Relaxed point defects in K5BaMgLi3Ni2As4S4 (P-1)

Each is one defect in a periodic cell, named by the atoms that it adds and removes. Nearby atoms may have rearranged, and its site needn't be the most stable one. Unless it was free, the lattice is the bulk crystal's, which may come from another functional.

One S vacancy (As32Ba8K40Li24Mg8Ni16S31), relaxed in r2SCAN:
159
Lattice="-0.0284 -12.3141 0.2229 11.5282 -6.1298 -0.0271 -0.33 -0.4962 27.2191" pbc="T T T"
K 7.215 -4.593 0.637
K 7.198 -10.741 0.747
K 1.449 -4.599 0.705
K 1.43 -10.761 0.817
As 10.128 -5.754 2.115
As 4.364 -3.371 2.145
As 10.114 -11.895 2.221
As 10.108 -9.505 2.176
As 4.353 -5.761 2.197
As 10.094 -15.678 2.292
As 4.341 -11.913 2.297
As 4.334 -9.523 2.261
K 1.48 -1.488 2.3
K 7.221 -13.792 2.445
K 1.462 -7.648 2.406
K 7.229 -7.632 2.351
Ni 0.036 -4.532 3.646
Ni 2.936 -4.528 3.617
Ni 5.813 -4.543 3.59
Ni 2.918 -10.699 3.73
Ni 5.795 -10.686 3.694
Ni 8.694 -10.676 3.652
Ni 8.68 -16.853 3.77
Ni 0.022 -10.708 3.763
K 10.15 -7.585 4.817
K 10.142 -13.742 4.907
K 4.387 -7.601 4.905
K 4.373 -13.748 4.994
As 1.5 -5.706 5.047
As 7.284 -5.702 5.01
As 1.502 -3.315 5.023
As 7.268 -11.858 5.092
As 1.485 -9.48 5.127
As 7.263 -9.468 5.067
As 7.254 -15.626 5.168
As 1.489 -11.87 5.18
K 4.423 -4.486 7.139
K 10.158 -10.596 7.202
K 10.134 -16.788 7.325
K 4.392 -10.607 7.319
Ba 1.538 -7.498 7.845
Ba 1.574 -1.355 7.781
Ba 7.327 -13.672 7.894
Ba 7.3 -7.552 7.866
S 4.409 -7.57 8.892
S 10.223 -7.579 8.915
S 10.202 -13.771 9.004
S 7.249 -4.432 9.013
S 4.447 -13.765 9.07
S 7.276 -10.626 9.098
S 1.461 -4.406 9.073
S 1.501 -10.584 9.208
Li 5.777 -5.964 10.409
Li 2.97 -5.872 10.445
Li 8.763 -5.907 10.433
Li 2.962 -3.001 10.433
Li 5.846 -12.142 10.458
Li 8.733 -12.039 10.55
Li 8.68 -9.188 10.506
Li 2.968 -9.061 10.458
Li 0.037 -5.927 10.481
Mg 0.047 -2.944 10.5
Mg 5.788 -15.285 10.617
Li 8.713 -15.3 10.552
Li 0.034 -12.09 10.64
Li 3.011 -11.989 10.61
Mg 5.712 -9.3 10.624
Mg 0.064 -9.126 10.58
S 7.253 -7.522 11.435
S 1.59 -1.321 11.43
S 1.533 -7.474 11.535
S 7.287 -13.672 11.603
S 4.419 -4.426 11.703
S 10.164 -16.676 11.848
S 10.196 -10.565 11.757
K 7.377 -4.623 13.405
K 4.339 -7.528 13.523
K 10.057 -13.811 13.586
K 1.334 -4.924 13.66
K 9.553 -8.14 13.786
K 6.877 -11.369 13.905
K 3.89 -14.283 13.97
K 1.014 -11.305 13.964
S 6.772 -8.397 15.598
S 1.01 -2.228 15.559
S 6.754 -14.511 15.712
S 0.977 -8.385 15.661
S 3.879 -5.255 15.838
S 3.893 -11.469 15.903
S 9.651 -11.411 15.87
S 9.648 -17.59 15.982
Li 2.453 -6.923 16.832
Li 8.198 -6.874 16.802
Li 5.389 -6.842 16.839
Li 11.158 -6.833 16.801
Mg 5.402 -3.657 16.797
Li 8.226 -13.06 16.91
Li 11.15 -12.981 16.905
Li 2.471 -9.786 16.878
Mg 5.353 -9.818 16.892
Li 8.223 -9.777 16.896
Mg 11.146 -9.798 16.854
Li 2.472 -3.62 16.858
Li 8.23 -15.924 16.964
Mg 11.12 -15.94 16.955
Li 2.432 -13.056 16.999
Li 5.379 -13.002 16.992
S 9.712 -8.331 18.23
S 3.935 -8.353 18.279
S 6.754 -5.165 18.339
S 3.938 -14.503 18.413
S 9.694 -14.489 18.352
S 0.973 -5.163 18.431
S 0.968 -11.332 18.514
S 6.73 -11.31 18.455
Ba 9.617 -11.42 19.545
Ba 3.867 -5.283 19.486
Ba 9.613 -17.575 19.648
Ba 3.85 -11.423 19.609
K 1.027 -2.169 20.137
K 1.02 -8.324 20.218
K 6.781 -8.311 20.153
K 6.769 -14.471 20.279
As 9.673 -7.068 22.238
As 3.922 -3.319 22.234
As 3.905 -9.476 22.35
As 9.675 -9.462 22.283
As 3.902 -7.082 22.303
As 9.663 -15.62 22.394
As 3.89 -13.239 22.418
As 9.659 -13.226 22.354
K 6.798 -5.184 22.426
K 6.782 -11.341 22.54
K 1.025 -5.199 22.492
K 1.012 -11.351 22.61
Ni 11.144 -8.236 23.646
Ni 2.49 -2.102 23.639
Ni 5.37 -8.249 23.714
Ni 8.244 -8.242 23.684
Ni 5.358 -14.409 23.827
Ni 8.232 -14.403 23.798
Ni 11.13 -14.394 23.761
Ni 2.475 -8.256 23.753
K 9.704 -11.292 25.018
K 3.947 -5.149 24.966
K 9.691 -17.449 25.126
K 3.934 -11.307 25.083
As 6.823 -7.024 25.112
As 1.072 -3.269 25.113
As 6.811 -13.183 25.226
As 1.059 -9.424 25.229
As 6.825 -9.41 25.156
As 1.056 -7.037 25.182
As 6.812 -15.57 25.27
As 1.043 -13.196 25.292
K 9.736 -8.179 26.603
K 9.723 -14.338 26.719
K 3.966 -8.192 26.68
K 3.952 -14.353 26.789
